Relaxed surfaces of SrSn3Te4 (R-3m)

Miller indices refer to the conventional cell with roughly a = 4.5 Å, c = 44.6 Å. A slab's termination, or an adsorbate's site, needn't be the most stable one. Unless it was free, the lattice is the bulk crystal's, which may come from another functional.

A (0 1 -1 11) slab (18 Sn, 6 Sr and 24 Te atoms), relaxed in RPBE:
48
Lattice="9.304 0 0 2.326 21.228 0 0 0 24.0799" pbc="T T F"
Sn 9.301 16.675 8.041
Te 2.231 18.538 8.16
Te 7.068 18.541 8.164
Sn 9.304 20.606 8.521
Sn 2.324 0.117 8.575
Te 4.601 2.11 8.7
Te 9.354 2.114 8.697
Sr 6.976 4.411 9.239
Sr 2.327 4.416 9.272
Te 9.282 6.798 9.449
Te 4.674 6.799 9.464
Sn 6.979 8.751 9.967
Sn 2.311 8.967 10.135
Te 4.645 11.309 10.33
Te 9.314 11.332 10.308
Sn 2.353 13.426 10.81
Sn 6.935 13.462 10.858
Te 4.664 15.885 11.021
Te 9.297 15.883 11.065
Sn 6.955 18.071 11.248
Sn 2.341 18.084 11.252
Te 4.648 20.462 11.481
Te 9.311 20.439 11.564
Sr 4.658 1.6 12.041
Sr 9.298 1.607 12.039
Te 6.971 3.996 12.516
Te 2.33 3.973 12.599
Sn 4.637 6.351 12.828
Sn 9.327 6.364 12.832
Te 6.985 8.552 13.014
Te 2.314 8.55 13.059
Sn 9.347 10.973 13.222
Sn 4.625 11.008 13.27
Te 2.333 13.126 13.75
Te 6.968 13.103 13.771
Sn 4.667 15.468 13.945
Sn 9.303 15.683 14.113
Te 2.304 17.636 14.615
Te 7 17.637 14.631
Sr 4.651 20.019 14.808
Sr 9.306 20.024 14.841
Te 4.602 1.092 15.383
Te 9.355 1.097 15.38
Sn 2.328 3.09 15.504
Sn 6.978 3.828 15.559
Te 4.747 5.897 15.92
Te 9.214 5.893 15.916
Sn 6.981 7.76 16.039

A (0 1 -1 11) slab with H added as an adsorbate (1 H, 18 Sn, 6 Sr and 24 Te atoms, net moment 1 μB), relaxed in RPBE with the first 29 atoms held:
49
Lattice="9.304 0 0 2.326 21.228 0 0 0 24.0799" pbc="T T F"
Sn 9.301 16.675 6.791
Te 2.231 18.538 6.91
Te 7.068 18.541 6.914
Sn 2.324 0.117 7.325
Sn 9.304 20.606 7.271
Te 9.354 2.114 7.447
Te 4.601 2.11 7.45
Sr 2.327 4.416 8.022
Sr 6.976 4.411 7.989
Te 4.674 6.799 8.214
Te 9.282 6.798 8.199
Sn 6.979 8.751 8.717
Sn 2.311 8.967 8.885
Te 4.645 11.309 9.08
Te 9.314 11.332 9.058
Sn 2.353 13.426 9.56
Sn 6.935 13.462 9.608
Te 4.664 15.885 9.771
Te 9.297 15.883 9.815
Sn 2.341 18.084 10.002
Sn 6.955 18.071 9.998
Te 4.648 20.462 10.231
Te 9.311 20.439 10.314
Sr 4.658 1.6 10.791
Sr 9.298 1.607 10.789
Te 2.33 3.973 11.349
Te 6.971 3.996 11.266
Sn 4.637 6.351 11.578
Sn 9.327 6.364 11.582
Te 6.986 8.553 11.719
Te 2.319 8.542 11.814
Sn 4.626 10.993 12.018
Sn 9.322 10.968 11.97
Te 2.334 13.106 12.498
Te 6.969 13.089 12.523
Sn 4.65 15.468 12.698
Sn 9.292 15.665 12.863
Te 2.303 17.615 13.377
Te 6.998 17.618 13.391
Sr 4.647 19.996 13.553
Sr 9.303 20.002 13.584
Te 4.6 1.076 14.139
Te 9.352 1.083 14.136
Sn 2.33 3.066 14.252
Sn 6.978 3.741 14.304
Te 4.714 5.812 14.716
Te 9.237 5.818 14.712
Sn 6.974 7.553 14.872
H 6.975 8.137 16.565

A (0 1 -1 11) slab with H added as an adsorbate (1 H, 18 Sn, 6 Sr and 24 Te atoms, net moment 1 μB), relaxed in RPBE with the first 29 atoms held:
49
Lattice="9.304 0 0 2.326 21.228 0 0 0 24.0799" pbc="T T F"
Sn 9.301 16.675 6.791
Te 2.231 18.538 6.91
Te 7.068 18.541 6.914
Sn 2.324 0.117 7.325
Sn 9.304 20.606 7.271
Te 9.354 2.114 7.447
Te 4.601 2.11 7.45
Sr 2.327 4.416 8.022
Sr 6.976 4.411 7.989
Te 4.674 6.799 8.214
Te 9.282 6.798 8.199
Sn 6.979 8.751 8.717
Sn 2.311 8.967 8.885
Te 4.645 11.309 9.08
Te 9.314 11.332 9.058
Sn 2.353 13.426 9.56
Sn 6.935 13.462 9.608
Te 4.664 15.885 9.771
Te 9.297 15.883 9.815
Sn 2.341 18.084 10.002
Sn 6.955 18.071 9.998
Te 4.648 20.462 10.231
Te 9.311 20.439 10.314
Sr 4.658 1.6 10.791
Sr 9.298 1.607 10.789
Te 2.33 3.973 11.349
Te 6.971 3.996 11.266
Sn 4.637 6.351 11.578
Sn 9.327 6.364 11.582
Te 6.979 8.567 11.718
Te 2.322 8.544 11.802
Sn 4.601 10.987 12.016
Sn 9.314 10.96 11.977
Te 2.32 13.087 12.496
Te 6.954 13.07 12.519
Sn 4.637 15.447 12.697
Sn 9.234 15.607 12.856
Te 2.238 17.537 13.395
Te 6.973 17.572 13.384
Sr 4.535 19.886 13.529
Sr 9.274 19.956 13.574
Te 4.465 0.882 14.148
Te 9.313 1.046 14.122
Sn 2.312 2.946 14.251
Sn 6.628 3.662 14.261
H 8.246 4.811 14.62
Te 4.916 6.038 14.689
Te 9.382 6.42 14.716
Sn 7.024 8.092 14.779

A (0 1 -1 11) slab with H added as an adsorbate (1 H, 18 Sn, 6 Sr and 24 Te atoms, net moment 1 μB), relaxed in RPBE with the first 29 atoms held:
49
Lattice="9.304 0 0 2.326 21.228 0 0 0 24.0799" pbc="T T F"
Sn 9.301 16.675 6.791
Te 2.231 18.538 6.91
Te 7.068 18.541 6.914
Sn 2.324 0.117 7.325
Sn 9.304 20.606 7.271
Te 9.354 2.114 7.447
Te 4.601 2.11 7.45
Sr 2.327 4.416 8.022
Sr 6.976 4.411 7.989
Te 4.674 6.799 8.214
Te 9.282 6.798 8.199
Sn 6.979 8.751 8.717
Sn 2.311 8.967 8.885
Te 4.645 11.309 9.08
Te 9.314 11.332 9.058
Sn 2.353 13.426 9.56
Sn 6.935 13.462 9.608
Te 4.664 15.885 9.771
Te 9.297 15.883 9.815
Sn 2.341 18.084 10.002
Sn 6.955 18.071 9.998
Te 4.648 20.462 10.231
Te 9.311 20.439 10.314
Sr 4.658 1.6 10.791
Sr 9.298 1.607 10.789
Te 2.33 3.973 11.349
Te 6.971 3.996 11.266
Sn 4.637 6.351 11.578
Sn 9.327 6.364 11.582
Te 2.305 8.577 11.82
Te 6.981 8.569 11.765
Sn 9.453 10.911 11.958
Sn 4.669 11.09 12.037
Te 2.325 13.141 12.496
Te 6.974 13.218 12.539
Sn 4.793 15.372 12.673
Sn 9.53 16.022 12.837
Te 7.03 17.649 13.282
Sr 4.643 20.038 13.656
Sr 9.356 20.022 13.682
Te 4.627 1.094 14.147
Te 9.362 1.189 14.095
Sn 2.361 3.119 14.255
Sn 6.993 3.814 14.309
Te 4.746 5.908 14.661
Te 9.218 5.894 14.663
Sn 6.981 7.759 14.782
Te 2.357 17.952 15
H 2.416 18.764 16.49
